Relaxed structures from a DFT study of one Ca atom on free-standing monolayer h-BN with a divacancy

They can include metastable forms and reference structures, such as a clean host or a free molecule. Learned potentials proposed many of the starting structures, and made any amorphous part.

A slab (B35CaN35), relaxed in r2SCAN+rVV10:
71
Lattice="14.9964 0 0 -7.4982 12.9873 0 0 0 14" pbc="T T F"
B 0.632 6.843 6.049
N -4.367 8.298 6.028
N -1.863 8.287 5.99
N 0.637 8.289 6.012
B -3.108 9.003 5.988
B -0.61 9.01 5.99
B 1.887 9.017 6.049
N -3.1 10.447 5.974
N -0.611 10.455 5.99
B -4.332 11.158 6.029
B -1.853 11.176 5.988
B 0.638 11.182 6.05
N -1.872 12.619 6.028
B 4.377 0.348 6.075
B 6.876 0.358 6.079
N 4.355 1.782 6.144
N 6.865 1.801 6.129
B 5.613 2.518 6.14
B 1.867 4.673 6.146
N -3.125 6.134 6.095
N -0.62 6.125 6.08
N 1.883 6.121 6.084
N 4.379 6.129 6.145
N 9.37 6.14 6.129
B -1.868 6.842 6.05
B 3.13 6.85 6.099
B 8.123 6.866 6.14
B 10.625 6.852 6.079
N 3.138 8.295 6.084
N 8.131 8.323 6.144
B 4.384 9.033 6.146
B 9.385 9.021 6.075
N -5.597 10.471 6.08
N 1.883 10.46 6.079
N -4.37 12.597 6.08
N 0.623 12.626 6.095
B 1.845 0.221 6.238
B 9.37 0.362 6.219
B 3.084 2.465 6.221
B 8.121 2.525 6.191
N 3.108 3.925 6.191
N 0.627 3.96 6.206
N 5.615 3.961 6.165
N 8.115 3.972 6.188
B -0.63 4.679 6.199
B 4.361 4.672 6.162
B 6.868 4.692 6.167
B 9.371 4.69 6.191
B 11.869 4.69 6.22
N 6.875 6.142 6.165
B 5.631 6.873 6.162
N 5.652 8.332 6.19
B 6.904 9.082 6.22
N 4.381 10.462 6.205
B 3.13 11.192 6.198
B 8.229 11.277 6.238
N 1.814 1.689 6.343
N 9.366 1.807 6.271
N -1.887 3.982 6.309
N 10.615 3.971 6.271
N 6.942 10.57 6.342
N 3.105 12.629 6.309
B 10.628 2.521 6.38
B 0.57 2.525 6.476
B 5.595 11.23 6.475
B 11.855 0.34 6.616
N 11.859 1.81 6.605
B 13.13 2.549 6.617
N -0.622 1.939 6.889
N 5.507 12.555 6.889
Ca 14.703 0.168 8.026
